Relaxed crystal structures

La2Pd2Sn (P4/mbm), relaxed in r2SCAN:
{"group": "P4/mbm", "cell": {"a": 7.898, "c": 3.973}, "sites": [["La", "4h", 0.1797, 0.6797, 0.5], ["Pd", "4g", 0.374, 0.874, 0], ["Sn", "2a", 0, 0, 0]]}

Ca5PdSn2 (Fmmm), relaxed in r2SCAN:
{"group": "Fmmm", "cell": {"a": 11.452, "b": 11.257, "c": 14.837}, "sites": [["Pd", "8g", 0.1177, 0, 0], ["Sn", "8h", 0, 0.371, 0], ["Sn", "8f", 0.25, 0.25, 0.25], ["Ca", "8e", 0.25, 0.25, 0], ["Ca", "16n", 0.3207, 0, 0.1393], ["Ca", "16m", 0, 0.1663, 0.143]]}

Ba5PdSn2 (Fmmm), relaxed in r2SCAN:
{"group": "Fmmm", "cell": {"a": 12.762, "b": 12.668, "c": 16.207}, "sites": [["Pd", "8g", 0.1088, 0, 0], ["Sn", "8h", 0, 0.3822, 0], ["Sn", "8f", 0.25, 0.25, 0.25], ["Ba", "8e", 0.25, 0.25, 0], ["Ba", "16n", 0.3141, 0, 0.1374], ["Ba", "16m", 0, 0.1705, 0.1405]]}

Ba5PdSn4 (P-1), relaxed in r2SCAN:
{"group": "P-1", "cell": {"a": 8.3, "b": 9.958, "c": 10.894, "alpha": 68.3, "beta": 68.42, "gamma": 76.39}, "sites": [["Pd", "2i", -0.0098, 0.0855, 0.8675], ["Sn", "2i", 0.2426, 0.904, 0.2691], ["Sn", "2i", 0.8326, 0.3093, 0.4484], ["Sn", "2i", 0.6386, 0.5077, 0.0537], ["Sn", "2i", 0.4366, 0.705, 0.6623], ["Ba", "2i", 0.3778, 0.336, 0.6843], ["Ba", "2i", 0.1809, 0.5558, 0.2788], ["Ba", "2i", 0.9751, 0.7588, 0.8887], ["Ba", "2i", 0.7928, 0.9354, 0.4732], ["Ba", "2i", 0.6098, 0.1284, 0.0748]]}

Sr5PdSn4 (P-1), relaxed in r2SCAN:
{"group": "P-1", "cell": {"a": 7.969, "b": 9.447, "c": 10.487, "alpha": 68.66, "beta": 67.53, "gamma": 75.9}, "sites": [["Pd", "2i", 0.015, 0.1018, 0.8563], ["Sn", "2i", 0.2438, 0.9083, 0.2639], ["Sn", "2i", 0.8387, 0.3124, 0.4455], ["Sn", "2i", 0.6447, 0.5112, 0.0496], ["Sn", "2i", 0.4408, 0.7087, 0.6599], ["Sr", "2i", 0.3761, 0.332, 0.6868], ["Sr", "2i", 0.1758, 0.558, 0.2797], ["Sr", "2i", 0.9729, 0.7608, 0.8946], ["Sr", "2i", 0.7937, 0.934, 0.4727], ["Sr", "2i", 0.6141, 0.1218, 0.0773]]}

Ba8PdP (P-6m2), relaxed in r2SCAN:
{"group": "P-6m2", "cell": {"a": 9.327, "c": 14.881}, "sites": [["Pd", "2g", 0, 0, 0.1271], ["P", "2i", "2/3", "1/3", 0.3588], ["Ba", "1e", "2/3", "1/3", 0], ["Ba", "3j", 0.157, 0.843, 0], ["Ba", "2h", "1/3", "2/3", 0.2451], ["Ba", "6n", 0.8341, 0.1659, 0.2483], ["Ba", "1b", 0, 0, 0.5], ["Ba", "3k", 0.5172, 0.4828, 0.5]]}

Ba8PdP (C2/m), no spin, relaxed in r2SCAN:
{"group": "C2/m", "cell": {"a": 16.744, "b": 8.954, "c": 15.248, "beta": 103.65}, "sites": [["Pd", "4i", 0.0482, 0, 0.1237], ["P", "4i", 0.2563, 0, -0.0131], ["Ba", "8j", 0.1172, 0.2318, -0.01], ["Ba", "8j", 0.0518, 0.2411, 0.2665], ["Ba", "4i", 0.2683, 0, 0.2036], ["Ba", "4i", 0.79, 0, 0.225], ["Ba", "2c", 0, 0, 0.5], ["Ba", "2d", 0, 0.5, 0.5], ["Ba", "4f", 0.25, 0.25, 0.5]]}
